Relaxed structures: Fm-3m BaS(100) on Fm-3m MgO(100)

2 cells of BaS(100) on 5 of MgO(100), with [010] along [01-3]; the film is strained by +3.6% and +3.6% in the plane and −1.1% along its normal. The learned potential PET-MAD placed the film on the substrate, for up to three pairs of terminations. DFT then relaxed up to 6 Å on each side of the interface, with the rest of the substrate held and the rest of the film rigid, and the same atoms of each slab alone.

The interface (12 Ba, 45 Mg, 45 O and 12 S atoms), relaxed in r2SCAN+rVV10:
114
Lattice="2.9591 5.9181 0 -5.9181 2.9591 0 0 0 50.4" pbc="T T F"
O -1.482 1.479 7.464
Mg -2.962 2.959 7.48
Mg -0.003 2.959 7.48
O -4.441 4.438 7.464
O -1.482 4.438 7.464
O 1.477 4.438 7.464
Mg -2.962 5.918 7.48
Mg -0.003 5.918 7.48
Mg 2.956 5.918 7.48
O -1.482 7.397 7.464
Mg -1.482 1.479 9.568
O -2.962 2.958 9.587
O -0.003 2.959 9.587
Mg -4.441 4.439 9.568
Mg -1.482 4.439 9.568
Mg 1.477 4.439 9.568
O -2.962 5.918 9.587
O -0.003 5.918 9.587
O 2.956 5.918 9.587
Mg -1.482 7.397 9.568
O -1.481 1.479 11.68
Mg -2.961 2.959 11.662
Mg -0.002 2.959 11.662
O -4.44 4.438 11.68
O -1.481 4.438 11.68
O 1.478 4.438 11.68
Mg -2.961 5.918 11.662
Mg -0.002 5.918 11.662
Mg 2.957 5.918 11.662
O -1.481 7.397 11.68
O 0 0 13.763
Mg -1.48 1.48 13.763
O -2.959 2.959 13.763
O 0 2.959 13.763
Mg -4.439 4.439 13.763
Mg -1.48 4.439 13.763
Mg 1.48 4.439 13.763
O -2.959 5.918 13.763
O 0 5.918 13.763
Mg -1.48 7.398 13.763
Mg 0 0 15.855
O -1.48 1.48 15.855
Mg -2.959 2.959 15.855
Mg 0 2.959 15.855
O -4.439 4.439 15.855
O -1.48 4.439 15.855
O 1.48 4.439 15.855
Mg -2.959 5.918 15.855
Mg 0 5.918 15.855
O -1.48 7.398 15.855
O 0 0 17.947
Mg -1.48 1.48 17.947
O -2.959 2.959 17.947
O 0 2.959 17.947
Mg -4.439 4.439 17.947
Mg -1.48 4.439 17.947
Mg 1.48 4.439 17.947
O -2.959 5.918 17.947
O 0 5.918 17.947
Mg -1.48 7.398 17.947
O -1.482 1.478 20.044
Mg -2.959 2.959 20.047
Mg -0.003 2.965 20.042
O -4.436 4.441 20.044
O 1.479 4.438 20.047
Mg -2.958 8.872 20.041
O -1.482 4.442 20.051
Mg -2.955 5.921 20.05
Mg -0.004 5.916 20.051
O -1.477 7.395 20.051
Mg -1.5 1.479 22.129
O -2.958 2.959 22.148
O -0.001 2.975 22.117
Mg -4.42 4.44 22.121
O -2.961 8.864 22.109
Mg 1.476 4.442 22.157
Mg -1.473 4.464 22.176
O -2.948 5.915 22.179
O -0.01 5.921 22.179
Mg -1.482 7.37 22.175
Mg -0.032 0.026 24.114
Mg 0.04 2.937 24.133
O -1.453 1.518 24.199
Mg -2.966 2.957 24.214
O -4.462 4.402 24.175
O 1.484 4.443 24.284
O -1.45 4.404 24.413
Mg -3.005 5.871 24.405
O -1.52 7.43 24.391
Mg 0.044 5.967 24.456
S 0.543 6.55 27.25
Ba -0.887 3.718 27.265
S -3.702 5.241 27.258
Ba -2.292 8.077 27.263
S -0.858 3.667 30.38
Ba -3.804 5.17 30.378
Ba 0.632 6.629 30.375
S -2.313 8.134 30.373
Ba -0.847 3.684 33.544
S -3.806 5.163 33.544
S 0.633 6.643 33.544
Ba -2.326 8.122 33.544
S -0.847 3.684 36.702
Ba -3.806 5.163 36.702
Ba 0.633 6.643 36.702
S -2.326 8.122 36.702
Ba -0.843 3.683 39.878
S -3.81 5.162 39.882
S 0.629 6.641 39.882
Ba -2.323 8.122 39.878
S -0.848 3.675 42.973
Ba -3.807 5.154 42.961
Ba 0.632 6.633 42.961
S -2.328 8.114 42.973

The strained slab of Fm-3m BaS(100) alone (12 Ba and 12 S atoms), relaxed in r2SCAN+rVV10:
24
Lattice="2.9591 5.9181 0 -5.9181 2.9591 0 0 0 28.8" pbc="T T F"
S -3.813 5.167 6.548
S 0.626 6.644 6.547
Ba -0.852 3.683 6.557
Ba -2.335 8.12 6.555
S -0.855 3.695 9.64
Ba -3.813 5.17 9.645
Ba 0.626 6.65 9.644
S -2.334 8.133 9.639
Ba -0.853 3.694 12.823
S -3.812 5.173 12.823
S 0.627 6.653 12.823
Ba -2.332 8.133 12.823
S -0.853 3.694 15.982
Ba -3.812 5.173 15.982
Ba 0.627 6.653 15.982
S -2.332 8.133 15.982
Ba -0.849 3.694 19.157
S -3.815 5.172 19.162
S 0.623 6.652 19.162
Ba -2.328 8.132 19.157
Ba -3.813 5.164 22.24
Ba 0.626 6.644 22.24
S -0.854 3.686 22.253
S -2.334 8.124 22.253
